Relaxed surfaces of La6WO12 (R-3)

Miller indices refer to the conventional cell with roughly a = 10.4 Å, c = 10.0 Å. A slab's termination, or an adsorbate's site, needn't be the most stable one. Unless it was free, the lattice is the bulk crystal's, which may come from another functional.

A (0001) slab (24 La, 48 O and 4 W atoms), relaxed in r2SCAN+rVV10:
76
Lattice="10.2693 0 0 5.1347 8.8935 0 0 0 27.6448" pbc="T T F"
O 8.662 0.381 7.965
O 1.133 1.202 7.965
O 5.609 7.311 7.965
O 8.963 4.314 8.245
O 12.321 5.605 8.245
O 9.524 7.868 8.245
La 11.103 3.674 8.715
La 7.899 6.335 8.715
La 11.806 7.778 8.715
W 0 0 8.834
La 3.501 0.993 9.113
La 7.659 2.536 9.113
La 4.244 5.365 9.113
O 5.925 0.999 9.509
O 3.038 3.263 9.509
O 6.442 4.631 9.509
O 9.788 1.614 10.012
O 14.246 7.67 10.012
O 6.773 8.503 10.012
O 10.798 4.375 11.102
O 8.659 6.248 11.102
O 11.351 7.164 11.102
O 3.781 1.251 11.446
O 7.295 2.649 11.446
O 4.328 4.993 11.446
La 5.972 0.699 11.973
La 2.754 3.372 11.973
La 6.677 4.823 11.973
W 10.269 5.929 12.179
La 9.474 2.279 12.345
La 13.828 7.065 12.345
La 7.506 8.443 12.345
O 8.113 0.359 12.877
O 1.389 1.688 12.877
O 5.902 6.847 12.877
O 9.165 4.737 13.224
O 11.854 5.569 13.224
O 9.789 7.482 13.224
O 5.615 1.412 14.421
O 3.55 3.325 14.421
O 6.239 4.157 14.421
O 9.502 2.047 14.768
O 14.015 7.206 14.768
O 7.291 8.534 14.768
La 7.898 0.451 15.3
La 1.576 1.828 15.3
La 5.93 6.614 15.3
W 5.135 2.964 15.466
La 8.727 4.071 15.672
La 12.65 5.522 15.672
La 9.432 8.194 15.672
O 11.076 3.9 16.199
O 8.109 6.245 16.199
O 11.623 7.642 16.199
O 4.053 1.73 16.543
O 6.745 2.645 16.543
O 4.606 4.518 16.543
O 8.631 0.391 17.633
O 1.158 1.224 17.633
O 5.616 7.279 17.633
O 8.962 4.262 18.136
O 12.366 5.63 18.136
O 9.479 7.894 18.136
La 11.16 3.529 18.532
La 7.745 6.358 18.532
La 11.903 7.9 18.532
W 0 0 18.811
La 3.598 1.115 18.929
La 7.504 2.559 18.929
La 4.301 5.22 18.929
O 5.88 1.025 19.4
O 3.083 3.289 19.4
O 6.441 4.58 19.4
O 9.795 1.582 19.68
O 14.271 7.692 19.68
O 6.742 8.513 19.68

A (21-31) slab (24 La, 48 O and 4 W atoms), relaxed in r2SCAN+rVV10:
76
Lattice="6.7847 0 0 -2.9611 13.9502 0 0 0 27.7797" pbc="T T F"
O 3.739 2.043 8.092
O 0.255 0.185 8.193
O 0.523 11.852 8.213
O 0.203 3.984 8.371
La 1.745 13.917 8.736
La 1.56 2.047 8.836
O -0.125 8.296 8.794
O 4.389 9.732 8.761
La 1.771 10.161 8.952
La 1.155 5.898 9.114
La -1.666 12.283 9.094
La 4.894 3.67 9.267
O 3.095 7.589 9.366
W 4.934 8.103 9.474
O 5.391 6.232 9.661
O 2.663 4.166 9.794
O 2.792 12.064 9.852
O 2.567 0.185 10.008
O 5.539 1.62 10.537
O -1.768 8.455 11.241
O 1.423 9.989 11.213
O 1.243 6.031 11.39
O -1.715 11.957 11.503
O 5.253 3.93 11.839
O 0.862 2.496 12.017
La 2.457 8.05 12.086
La 2.712 4.179 12.16
La 2.794 11.856 12.207
La 2.16 0.082 12.295
W 5.837 2.075 12.341
La -0.869 6.262 12.375
La -0.612 10.246 12.611
O 6.331 0.302 12.813
O 3.886 1.847 12.753
O 3.646 6.295 13.048
O 0.663 12.2 13.082
O 0.449 8.152 13.272
O 3.644 9.789 13.504
O 5.977 2.511 14.276
O 2.388 4.148 14.508
O 2.174 0.101 14.698
O -0.809 6.006 14.732
O -1.049 10.454 15.026
O 3.291 11.999 14.967
La 3.448 2.055 15.168
La 3.705 6.038 15.405
W 3.784 10.225 15.439
La 0.677 12.219 15.485
La 0.042 0.445 15.573
La 0.125 8.122 15.62
La 0.38 4.25 15.693
O 1.975 9.805 15.762
O 4.369 8.371 15.941
O 4.552 0.344 16.277
O 1.594 6.27 16.389
O 4.605 3.845 16.538
O 1.414 2.311 16.567
O 4.083 10.681 17.243
O 0.269 12.115 17.772
O 0.045 0.236 17.928
O 0.173 8.134 17.985
O 4.231 6.068 18.118
W 4.687 4.197 18.306
O -0.259 4.712 18.413
La 4.728 8.631 18.513
La 4.503 0.017 18.685
La 1.681 6.403 18.665
La 1.065 2.14 18.827
La 1.277 10.253 18.944
O 5.232 2.569 19.019
O 2.962 4.004 18.986
La -1.869 12.334 19.044
O 2.633 8.316 19.409
O 2.313 0.448 19.566
O 2.582 12.116 19.587
O -0.903 10.258 19.688

A (0001) slab (36 La, 72 O and 6 W atoms), relaxed in r2SCAN+rVV10 with the first 38 atoms held:
114
Lattice="10.2693 0 0 5.1347 8.8935 0 0 0 34.2417" pbc="T T F"
O 5.622 1.403 14.417
O 3.539 3.323 14.417
O 6.243 4.167 14.417
O 9.487 2.023 14.769
O 14.044 7.205 14.769
O 7.277 8.56 14.769
La 7.885 0.426 15.295
La 1.561 1.852 15.295
La 5.958 6.616 15.295
W 5.135 2.964 15.472
La 8.708 4.077 15.648
La 12.654 5.503 15.648
La 9.446 8.207 15.648
O 11.052 3.906 16.174
O 8.127 6.263 16.174
O 11.63 7.618 16.174
O 4.026 1.762 16.526
O 6.73 2.606 16.526
O 4.647 4.526 16.526
O 8.674 0.359 17.715
O 1.108 1.203 17.715
O 5.622 7.332 17.715
O 8.909 4.24 18.067
O 12.412 5.595 18.067
O 9.487 7.952 18.067
La 11.093 3.651 18.593
La 7.885 6.355 18.593
La 11.83 7.781 18.593
W 0 0 18.77
La 3.574 1.112 18.947
La 7.519 2.539 18.947
La 4.311 5.242 18.947
O 5.917 0.942 19.473
O 2.992 3.298 19.473
O 6.495 4.653 19.473
O 9.782 1.561 19.825
O 14.296 7.691 19.825
O 6.73 8.535 19.825
O 8.662 0.38 7.966
O 1.133 1.202 7.966
O 5.609 7.311 7.966
O 8.962 4.312 8.237
O 12.323 5.606 8.237
O 9.522 7.87 8.237
La 11.105 3.675 8.708
La 7.899 6.333 8.708
La 11.804 7.78 8.708
W 0 0 8.835
La 3.5 0.994 9.109
La 7.659 2.535 9.109
La 4.245 5.365 9.109
O 5.922 1.001 9.503
O 3.04 3.264 9.503
O 6.442 4.628 9.503
O 9.788 1.611 10.014
O 14.249 7.671 10.014
O 6.771 8.505 10.014
O 10.799 4.375 11.087
O 8.659 6.247 11.087
O 11.35 7.165 11.087
O 3.776 1.254 11.443
O 7.296 2.643 11.443
O 4.332 4.997 11.443
La 5.967 0.697 11.971
La 2.755 3.377 11.971
La 6.682 4.819 11.971
W 10.269 5.929 12.16
La 9.468 2.272 12.345
La 13.837 7.063 12.345
La 7.503 8.451 12.345
O 8.102 0.349 12.888
O 1.386 1.702 12.888
O 5.916 6.842 12.888
O 9.168 4.731 13.203
O 11.858 5.575 13.203
O 9.782 7.482 13.203
O 10.757 4.376 21.039
O 8.681 6.283 21.039
O 11.37 7.127 21.039
O 3.749 1.262 21.354
O 7.302 2.615 21.354
O 4.354 5.016 21.354
La 5.936 0.692 21.897
La 2.766 3.407 21.897
La 6.702 4.795 21.897
W 10.269 5.929 22.082
La 9.437 2.267 22.27
La 13.857 7.039 22.27
La 7.514 8.481 22.27
O 8.108 0.321 22.798
O 1.359 1.711 22.798
O 5.937 6.861 22.798
O 9.189 4.693 23.154
O 11.88 5.611 23.154
O 9.739 7.483 23.154
O 5.616 1.353 24.227
O 3.498 3.353 24.227
O 6.29 4.187 24.227
O 9.482 1.964 24.739
O 14.097 7.23 24.739
O 7.229 8.593 24.739
La 7.745 0.43 25.132
La 1.634 1.971 25.132
La 6.024 6.493 25.132
W 5.135 2.964 25.407
La 8.735 4.078 25.534
La 12.639 5.525 25.534
La 9.434 8.183 25.534
O 11.016 3.988 26.005
O 8.215 6.252 26.005
O 11.576 7.546 26.005
O 4.002 1.763 26.276
O 6.742 2.584 26.276
O 4.66 4.547 26.276

A (21-31) slab (36 La, 72 O and 6 W atoms), relaxed in r2SCAN+rVV10 with the first 38 atoms held:
114
Lattice="6.7847 0 0 -2.9611 13.9502 0 0 0 34.1453" pbc="T T F"
O 5.997 2.562 14.186
O 2.434 4.117 14.548
O 2.237 0.109 14.716
O -0.809 6.008 14.675
O 3.285 11.979 15.005
O -1.084 10.501 15.088
La 3.493 2.122 15.253
La 0.719 12.267 15.426
La 0.071 0.456 15.479
La 3.753 5.935 15.484
La 0.143 8.073 15.537
W 3.824 10.17 15.481
La 0.33 4.269 15.71
O 1.947 9.84 15.874
O 4.362 8.362 15.957
O 1.587 6.282 16.246
O 4.633 0.383 16.288
O 1.39 2.273 16.414
O 4.611 3.829 16.777
O 4.023 10.602 17.368
O 0.46 12.157 17.731
O 0.178 0.097 17.858
O 0.263 8.149 17.899
O 4.272 6.069 18.188
O -0.097 4.591 18.271
La 1.519 10.162 18.436
La 1.706 6.357 18.609
La 4.74 0.025 18.666
La 1.131 2.163 18.72
W 4.811 4.26 18.664
La 4.882 8.496 18.662
La -1.644 12.309 18.892
O 5.349 2.452 19.14
O 2.934 3.93 19.057
O 2.574 0.372 19.429
O 2.659 8.423 19.471
O -0.584 10.314 19.597
O 2.637 11.869 19.96
O 3.683 2.041 8.106
O 0.234 0.189 8.205
O 0.504 11.848 8.219
O 0.182 3.995 8.382
O 4.352 9.733 8.723
La 1.716 13.923 8.731
O -0.144 8.331 8.833
La 1.514 2.056 8.904
La 1.754 10.161 8.965
La 1.139 5.898 9.127
La -1.686 12.29 9.089
La 4.852 3.677 9.244
O 3.052 7.617 9.41
W 4.904 8.127 9.477
O 5.348 6.26 9.636
O 2.644 4.188 9.81
O 2.777 12.069 9.865
O 2.553 0.169 10.018
O 5.5 1.618 10.5
O 4.977 8.489 11.244
O 1.426 9.994 11.239
O 1.213 6.021 11.406
O -1.719 11.948 11.507
O 5.235 3.933 11.789
O 0.858 2.473 11.916
La 2.442 8.016 12.09
La 2.686 4.167 12.191
La 2.804 11.851 12.205
La 2.171 0.108 12.298
W 5.819 2.084 12.303
La -0.918 6.258 12.344
La -0.604 10.26 12.597
O 3.89 1.851 12.747
O 6.336 0.305 12.795
O 3.62 6.277 13.076
O 0.665 12.203 13.052
O 0.407 8.17 13.226
O 3.612 9.74 13.59
O 5.022 4.691 20.555
O 1.442 6.26 20.919
O 1.184 2.228 21.093
O 5.014 8.153 21.069
O 5.259 0.175 21.35
O -2.04 12.58 21.399
La 2.453 4.171 21.548
La 2.64 0.373 21.847
La 2.768 8.173 21.801
W 2.815 12.347 21.843
La 5.831 2.58 21.94
La -0.836 10.264 21.954
La -0.593 6.415 22.055
O 0.991 11.958 22.229
O 3.399 10.498 22.357
O 3.568 2.483 22.638
O 0.636 8.41 22.74
O 0.424 4.437 22.907
O 3.658 5.942 22.901
O 3.134 12.812 23.646
O 2.258 0.311 24.128
O 5.857 2.362 24.281
O -0.794 10.243 24.336
O 3.286 8.171 24.509
W 3.731 6.304 24.668
O -1.202 6.814 24.735
La 3.782 10.754 24.901
La 0.71 8.533 25.018
La 3.536 2.141 25.057
La 0.096 4.269 25.181
La 0.336 12.375 25.241
O 1.994 6.1 25.312
La 0.133 0.507 25.414
O 4.282 4.698 25.423
O 1.668 10.436 25.763
O 4.577 0.291 25.941
O 1.346 2.583 25.926
O -1.833 12.39 26.04
